Relaxed structures: Fd-3m Ge(110) on P3121 BaZnO2(10-12)

3 cells of Ge(110) on 1 of BaZnO2(10-12), with [001] along [1-210]; the film is strained by +3.6% and +1.4% in the plane and −1.3% along its normal. The learned potential PET-MAD placed the film on the substrate, for up to three pairs of terminations. DFT then relaxed up to 6 Å on each side of the interface, with the rest of the substrate held and the rest of the film rigid, and the same atoms of each slab alone.

The interface (Ba21Ge66H6O42Zn21), relaxed in r2SCAN+rVV10:
156
Lattice="5.8628 0 0 0 12.1664 0 0 0 56" pbc="T T F"
Ba 0.883 9.814 6.993
O 4.506 9.883 7.317
O 5.543 2.415 7.707
Zn 0.938 1.199 8.048
O 1.948 11.862 8.137
Zn 3.456 10.532 8.654
Ba 0.635 4.428 8.847
O 1.944 9.226 9.437
Ba 3.938 1.623 9.574
Zn 1.279 7.553 9.781
O 1.459 1.98 9.998
O 2.362 6.014 10.221
O 5.455 6.869 10.166
O 4.156 11.224 10.321
Ba 1.034 11.402 10.688
O 4.954 3.828 10.779
Zn 4.101 5.557 10.831
Ba 3.912 8.637 11.397
Zn 0.497 2.563 11.531
O 5.111 1.199 12.297
Zn 4.143 11.708 12.254
Ba 0.977 5.903 12.529
O 4.233 5.966 12.812
O 2.423 11.212 12.924
O 5.354 10.25 12.956
O 1.328 3.33 13.075
Ba 3.945 3.379 13.441
O 2.112 8.063 13.522
Zn 1.215 9.754 13.633
Ba 0.904 0.684 14.338
Zn 3.432 6.767 14.338
Zn 1.215 3.78 15.043
O 2.112 5.471 15.155
Ba 3.945 10.154 15.236
O 1.328 10.203 15.602
O 5.354 3.284 15.721
O 2.423 2.321 15.752
O 4.259 7.568 15.872
Ba 1.014 7.617 16.238
O 5.044 0.134 16.319
Zn 4.147 1.825 16.43
Ba 3.836 4.921 17.135
Zn 0.501 11.005 17.135
Zn 4.147 8.017 17.84
Ba 1.014 2.226 18.032
O 5.044 9.708 17.951
O 4.259 2.275 18.398
O 5.354 6.559 18.549
O 2.423 7.522 18.517
O 1.328 11.806 18.668
Ba 3.945 11.855 19.034
O 2.112 4.372 19.115
Zn 1.215 6.063 19.226
Zn 3.432 3.076 19.931
Ba 0.904 9.159 19.931
Zn 1.215 0.089 20.637
O 2.112 1.78 20.748
Ba 3.945 6.463 20.829
O 1.328 6.512 21.195
O 2.393 10.748 21.283
O 5.349 11.746 21.325
O 4.238 3.874 21.469
Ba 0.997 3.908 21.775
O 5.087 8.649 21.974
Zn 4.09 10.301 21.982
Ba 3.935 1.305 22.823
Zn 0.506 7.278 22.76
Zn 4.197 4.303 23.524
O 5.007 6.053 23.512
Ba 0.896 10.546 23.474
O 4.115 10.714 23.942
O 2.403 3.94 23.986
O 5.571 2.991 24.066
O 1.216 8.041 24.432
O 1.769 0.588 24.457
Ba 3.87 8.132 24.624
Zn 1.461 2.451 24.742
Zn 3.176 11.583 25.329
Ba 0.761 5.33 25.445
O 3.998 0.744 26.401
Zn 1.087 8.53 26.436
O 1.998 10.407 26.477
O 5.085 9.02 26.713
Ba 0.443 0.332 26.752
Ge 3.861 4.964 27.573
Ge 2.148 3.061 27.678
Ge 2.389 7.031 27.936
Ge 3.429 0.967 28.132
Ge 4.11 8.788 28.228
Ge 2.603 10.736 28.279
Ge 0.832 3.002 29.806
Ge 5.154 4.962 29.779
Ge 5.255 0.939 29.911
Ge 0.966 6.857 29.962
Ge 0.817 10.97 29.995
Ge 5.451 8.871 30.192
Ge 2.3 2.925 31.844
Ge 3.784 0.905 31.904
Ge 3.838 4.898 31.88
Ge 2.374 11.026 31.917
Ge 2.376 6.875 31.951
Ge 3.759 8.941 31.958
Ge 5.283 0.861 33.885
Ge 0.867 2.889 33.885
Ge 5.283 4.916 33.885
Ge 0.867 6.944 33.885
Ge 5.283 8.972 33.885
Ge 0.867 11 33.885
Ge 3.799 0.861 35.859
Ge 2.351 2.888 35.858
Ge 3.799 4.916 35.859
Ge 2.351 6.944 35.858
Ge 3.799 8.972 35.859
Ge 2.351 10.999 35.858
Ge 5.283 0.861 37.832
Ge 0.867 2.889 37.833
Ge 5.283 4.916 37.832
Ge 0.867 6.944 37.833
Ge 5.283 8.972 37.832
Ge 0.867 11 37.833
Ge 3.799 0.861 39.807
Ge 2.351 2.888 39.806
Ge 3.799 4.916 39.807
Ge 2.351 6.944 39.806
Ge 3.799 8.972 39.807
Ge 2.351 10.999 39.806
Ge 5.283 0.861 41.78
Ge 0.867 2.889 41.781
Ge 5.283 4.916 41.78
Ge 0.867 6.944 41.781
Ge 5.283 8.972 41.78
Ge 0.867 11 41.781
Ge 3.802 0.864 43.754
Ge 2.352 2.892 43.755
Ge 3.802 4.919 43.754
Ge 2.352 6.947 43.755
Ge 3.802 8.975 43.754
Ge 2.352 11.003 43.755
Ge 5.288 0.865 45.728
Ge 0.863 2.893 45.726
Ge 5.288 4.92 45.728
Ge 0.863 6.949 45.726
Ge 5.288 8.976 45.728
Ge 0.863 11.004 45.726
Ge 3.767 0.871 47.642
Ge 2.387 2.898 47.639
Ge 3.767 4.926 47.642
Ge 2.387 6.953 47.639
Ge 3.767 8.982 47.642
Ge 2.387 11.009 47.639
H 4.602 0.866 48.937
H 1.558 2.897 48.939
H 4.602 4.921 48.937
H 1.558 6.953 48.939
H 4.602 8.976 48.937
H 1.558 11.008 48.939

The strained slab of Fd-3m Ge(110) alone (Ge66H6), relaxed in r2SCAN+rVV10:
72
Lattice="5.8628 0 0 0 12.1664 0 0 0 34.56" pbc="T T F"
Ge 2.217 2.888 6.725
Ge 2.217 6.944 6.725
Ge 2.218 10.999 6.725
Ge 3.407 0.861 7.479
Ge 3.407 4.916 7.479
Ge 3.407 8.971 7.479
Ge 5.361 0.86 8.894
Ge 0.913 2.888 8.872
Ge 5.361 4.915 8.894
Ge 0.913 6.943 8.872
Ge 5.361 8.971 8.894
Ge 0.913 10.999 8.872
Ge 3.796 0.859 10.869
Ge 2.35 2.887 10.872
Ge 3.796 4.914 10.869
Ge 2.35 6.942 10.872
Ge 3.796 8.97 10.869
Ge 2.35 10.998 10.872
Ge 5.291 0.856 12.854
Ge 0.875 2.884 12.854
Ge 5.291 4.912 12.854
Ge 0.875 6.94 12.854
Ge 5.291 8.967 12.854
Ge 0.875 10.995 12.854
Ge 3.807 0.857 14.828
Ge 2.36 2.884 14.828
Ge 3.807 4.912 14.828
Ge 2.36 6.939 14.828
Ge 3.807 8.967 14.828
Ge 2.36 10.995 14.828
Ge 5.291 0.856 16.802
Ge 0.875 2.884 16.802
Ge 5.291 4.912 16.802
Ge 0.875 6.94 16.802
Ge 5.291 8.967 16.802
Ge 0.875 10.995 16.802
Ge 3.807 0.857 18.776
Ge 2.36 2.884 18.776
Ge 3.807 4.912 18.776
Ge 2.36 6.939 18.776
Ge 3.807 8.967 18.776
Ge 2.36 10.995 18.776
Ge 5.291 0.856 20.75
Ge 0.875 2.884 20.75
Ge 5.291 4.912 20.75
Ge 0.875 6.94 20.75
Ge 5.291 8.967 20.75
Ge 0.875 10.995 20.75
Ge 3.81 0.859 22.724
Ge 2.36 2.887 22.724
Ge 3.81 4.915 22.724
Ge 2.36 6.943 22.724
Ge 3.81 8.97 22.724
Ge 2.36 10.998 22.724
Ge 5.296 0.86 24.698
Ge 0.871 2.889 24.696
Ge 5.296 4.916 24.698
Ge 0.871 6.944 24.696
Ge 5.296 8.971 24.698
Ge 0.871 10.999 24.696
Ge 3.775 0.866 26.612
Ge 2.395 2.893 26.609
Ge 3.775 4.922 26.612
Ge 2.395 6.949 26.609
Ge 3.775 8.977 26.612
Ge 2.395 11.004 26.609
H 4.61 0.861 27.907
H 1.566 2.893 27.908
H 4.61 4.917 27.907
H 1.566 6.948 27.908
H 4.61 8.972 27.907
H 1.566 11.004 27.908

The interface (Ba21Ge66H6O42Zn21), relaxed in r2SCAN+rVV10:
156
Lattice="5.8628 0 0 0 12.1664 0 0 0 56" pbc="T T F"
Ba 0.841 9.36 6.939
O 4.495 9.628 7.248
Zn 2.082 1.025 7.395
O 2.673 2.671 7.403
O 1.836 11.497 7.81
Zn 3.455 10.379 8.542
Ba 1.12 4.139 8.707
O 2.005 9.116 9.405
Ba 3.978 1.708 9.637
Zn 1.372 7.42 9.713
O 1.428 1.805 9.983
O 2.422 5.857 10.078
O 5.505 6.942 10.173
O 4.085 11.273 10.165
Ba 1.027 11.363 10.477
O 5.089 3.819 10.614
Zn 4.221 5.54 10.673
Ba 3.927 8.62 11.358
Zn 0.518 2.507 11.48
Zn 4.134 11.686 12.139
O 5.029 1.22 12.236
Ba 0.989 5.883 12.436
O 4.22 5.946 12.701
O 2.423 11.212 12.829
O 5.354 10.25 12.861
O 1.328 3.33 12.98
Ba 3.945 3.379 13.346
O 2.112 8.063 13.427
Zn 1.215 9.754 13.538
Ba 0.904 0.684 14.243
Zn 3.432 6.767 14.243
Zn 1.215 3.78 14.948
O 2.112 5.471 15.059
Ba 3.945 10.154 15.14
O 1.328 10.203 15.506
O 5.354 3.284 15.625
O 2.423 2.321 15.657
O 4.259 7.568 15.777
Ba 1.014 7.617 16.142
O 5.044 0.134 16.223
Zn 4.147 1.825 16.335
Ba 3.836 4.921 17.04
Zn 0.501 11.005 17.04
Zn 4.147 8.017 17.745
Ba 1.014 2.226 17.937
O 5.044 9.708 17.856
O 4.259 2.275 18.303
O 2.423 7.522 18.422
O 5.354 6.559 18.454
O 1.328 11.806 18.573
Ba 3.945 11.855 18.939
O 2.112 4.372 19.02
Zn 1.215 6.063 19.131
Zn 3.432 3.076 19.836
Ba 0.904 9.159 19.836
Zn 1.215 0.089 20.541
O 2.112 1.78 20.652
Ba 3.945 6.463 20.733
O 1.328 6.512 21.099
O 2.425 10.773 21.193
O 5.372 11.694 21.231
O 4.261 3.873 21.355
Ba 1.011 3.94 21.643
O 5.074 8.581 21.802
Zn 4.1 10.224 21.885
Ba 3.949 1.249 22.649
Zn 0.47 7.273 22.689
Zn 4.244 4.246 23.415
Ba 0.936 10.57 23.396
O 5.042 5.992 23.495
O 5.593 2.856 23.857
O 2.455 3.807 23.853
O 4.156 10.53 23.85
O 1.103 8.149 24.335
Zn 1.443 2.292 24.42
O 1.997 0.5 24.469
Ba 3.824 8.029 24.636
Zn 3.44 11.5 25.284
Ba 0.931 5.238 25.41
O 4.451 0.441 26.426
Zn 0.999 8.592 26.36
O 2.276 10.241 26.466
O 2.214 7.079 26.628
Ba 0.933 0.317 26.88
Ge 2.667 2.866 27.798
Ge 4.469 4.6 27.754
Ge 4.822 8.624 27.978
Ge 3.178 6.702 28.133
Ge 3.903 0.677 28.188
Ge 3.09 10.417 28.203
Ge 1.402 2.697 29.931
Ge 5.767 4.671 29.903
Ge 5.783 0.637 29.975
Ge 1.502 6.634 30.007
Ge 1.387 10.66 30.037
Ge 0.057 8.626 30.137
Ge 2.872 2.633 31.935
Ge 4.336 0.605 31.977
Ge 4.381 4.636 31.953
Ge 2.916 6.622 32.006
Ge 4.324 8.665 31.999
Ge 2.923 10.733 31.976
Ge 5.837 0.581 33.949
Ge 1.421 2.609 33.949
Ge 5.837 4.636 33.949
Ge 1.421 6.664 33.949
Ge 5.837 8.692 33.949
Ge 1.421 10.72 33.949
Ge 4.353 0.581 35.923
Ge 2.905 2.608 35.923
Ge 4.353 4.636 35.923
Ge 2.905 6.664 35.923
Ge 4.353 8.692 35.923
Ge 2.905 10.719 35.923
Ge 5.837 0.581 37.897
Ge 1.421 2.609 37.897
Ge 5.837 4.636 37.897
Ge 1.421 6.664 37.897
Ge 5.837 8.692 37.897
Ge 1.421 10.72 37.897
Ge 4.353 0.581 39.871
Ge 2.905 2.608 39.87
Ge 4.353 4.636 39.871
Ge 2.905 6.664 39.87
Ge 4.353 8.692 39.871
Ge 2.905 10.719 39.87
Ge 5.837 0.581 41.844
Ge 1.421 2.609 41.845
Ge 5.837 4.636 41.844
Ge 1.421 6.664 41.845
Ge 5.837 8.692 41.844
Ge 1.421 10.72 41.845
Ge 4.356 0.584 43.818
Ge 2.906 2.612 43.819
Ge 4.356 4.639 43.818
Ge 2.906 6.667 43.819
Ge 4.356 8.694 43.818
Ge 2.906 10.723 43.819
Ge 5.842 0.585 45.792
Ge 1.417 2.613 45.79
Ge 5.842 4.64 45.792
Ge 1.417 6.668 45.79
Ge 5.842 8.695 45.792
Ge 1.417 10.724 45.79
Ge 4.321 0.591 47.706
Ge 2.941 2.618 47.703
Ge 4.321 4.646 47.706
Ge 2.941 6.673 47.703
Ge 4.321 8.702 47.706
Ge 2.941 10.729 47.703
H 5.156 0.586 49.002
H 2.112 2.617 49.003
H 5.156 4.641 49.002
H 2.112 6.673 49.003
H 5.156 8.697 49.002
H 2.112 10.728 49.003

The interface (Ba21Ge66H6O42Zn21), relaxed in r2SCAN+rVV10:
156
Lattice="5.8628 0 0 0 12.1664 0 0 0 56" pbc="T T F"
O 1.298 6.515 7.245
O 5.608 2.209 7.327
Zn 1.014 1.015 7.575
Ba 3.709 7.023 7.603
O 2.315 11.988 7.805
Ba 0.828 4.258 8.41
Zn 3.113 10.528 8.575
Zn 1.133 7.358 8.955
O 2.445 8.848 9.005
Ba 3.996 1.588 9.232
O 1.488 1.796 9.797
O 2.465 5.946 9.85
O 5.354 6.98 9.837
O 4.269 11.132 9.984
O 5.046 3.824 10.459
Ba 0.951 11.467 10.45
Zn 4.153 5.499 10.584
Zn 0.528 2.562 11.234
Ba 3.874 8.578 11.248
O 5.128 1.153 11.984
Zn 4.127 11.691 11.953
Ba 1.04 5.914 12.102
O 4.277 5.967 12.543
O 2.423 11.212 12.642
O 5.354 10.25 12.673
O 1.328 3.33 12.793
Ba 3.945 3.379 13.159
O 2.112 8.063 13.24
Zn 1.215 9.754 13.351
Ba 0.904 0.684 14.056
Zn 3.432 6.767 14.056
Zn 1.215 3.78 14.761
O 2.112 5.471 14.872
Ba 3.945 10.154 14.953
O 1.328 10.203 15.319
O 5.354 3.284 15.438
O 2.423 2.321 15.47
O 4.259 7.568 15.589
O 5.044 0.134 16.036
Ba 1.014 7.617 15.955
Zn 4.147 1.825 16.147
Ba 3.836 4.921 16.852
Zn 0.501 11.005 16.852
Zn 4.147 8.017 17.558
Ba 1.014 2.226 17.75
O 5.044 9.708 17.669
O 4.259 2.275 18.116
O 2.423 7.522 18.235
O 5.354 6.559 18.267
O 1.328 11.806 18.386
O 2.112 4.372 18.833
Ba 3.945 11.855 18.752
Zn 1.215 6.063 18.944
Zn 3.432 3.076 19.649
Ba 0.904 9.159 19.649
Zn 1.215 0.089 20.354
O 2.112 1.78 20.465
Ba 3.945 6.463 20.546
O 1.328 6.512 20.912
O 5.364 11.732 21.049
O 4.296 3.902 21.109
O 2.409 10.817 21.126
Ba 1.006 3.892 21.456
O 5.041 8.626 21.673
Zn 4.133 10.316 21.811
Ba 3.821 1.185 22.428
Zn 0.504 7.355 22.422
Zn 4.158 4.303 23.043
O 5.053 5.989 23.178
Ba 0.986 10.784 23.54
O 2.482 3.655 23.661
O 5.408 2.855 23.755
O 4.148 10.741 23.807
O 1.331 8.083 24.026
Ba 3.951 8.153 24.304
O 2.329 0.692 24.513
Zn 1.148 2.148 24.452
Ba 0.998 5.334 24.918
Zn 3.515 11.51 25.534
Ba 3.798 2.731 25.91
Zn 1.182 8.46 25.956
O 1.354 3.081 26.202
O 1.952 10.336 26.241
O 5.099 8.864 26.314
Ge 5.287 0.429 27.503
Ge 5.169 5.073 27.7
Ge 0.622 2.819 27.842
Ge 1.087 10.806 27.84
Ge 1.086 6.863 27.887
Ge 5.483 8.835 28.095
Ge 3.99 0.712 29.648
Ge 2.454 2.74 29.629
Ge 3.897 4.821 29.761
Ge 2.519 10.933 29.802
Ge 2.462 6.808 29.861
Ge 3.823 8.859 29.852
Ge 5.395 0.768 31.692
Ge 1.023 2.754 31.68
Ge 5.392 4.758 31.718
Ge 5.401 8.864 31.739
Ge 0.964 10.904 31.718
Ge 0.938 6.814 31.758
Ge 3.911 0.742 33.692
Ge 2.463 2.769 33.692
Ge 3.911 4.797 33.692
Ge 2.463 6.824 33.692
Ge 3.911 8.852 33.692
Ge 2.463 10.88 33.692
Ge 5.395 0.741 35.666
Ge 0.979 2.769 35.666
Ge 5.395 4.797 35.666
Ge 0.979 6.825 35.666
Ge 5.395 8.852 35.666
Ge 0.979 10.88 35.666
Ge 3.911 0.742 37.64
Ge 2.463 2.769 37.64
Ge 3.911 4.797 37.64
Ge 2.463 6.824 37.64
Ge 3.911 8.852 37.64
Ge 2.463 10.88 37.64
Ge 5.395 0.741 39.614
Ge 0.979 2.769 39.614
Ge 5.395 4.797 39.614
Ge 0.979 6.825 39.614
Ge 5.395 8.852 39.614
Ge 0.979 10.88 39.614
Ge 3.911 0.742 41.588
Ge 2.463 2.769 41.588
Ge 3.911 4.797 41.588
Ge 2.463 6.824 41.588
Ge 3.911 8.852 41.588
Ge 2.463 10.88 41.588
Ge 5.396 0.744 43.562
Ge 0.982 2.772 43.562
Ge 5.396 4.8 43.562
Ge 0.982 6.827 43.562
Ge 5.396 8.855 43.562
Ge 0.982 10.883 43.562
Ge 3.906 0.746 45.534
Ge 2.469 2.773 45.536
Ge 3.906 4.801 45.534
Ge 2.469 6.828 45.536
Ge 3.906 8.857 45.534
Ge 2.469 10.884 45.536
Ge 5.43 0.751 47.446
Ge 0.947 2.779 47.45
Ge 5.43 4.806 47.446
Ge 0.947 6.834 47.45
Ge 5.43 8.862 47.446
Ge 0.947 10.89 47.45
H 4.601 0.75 48.746
H 1.782 2.774 48.745
H 4.601 4.805 48.746
H 1.782 6.829 48.745
H 4.601 8.861 48.746
H 1.782 10.885 48.745
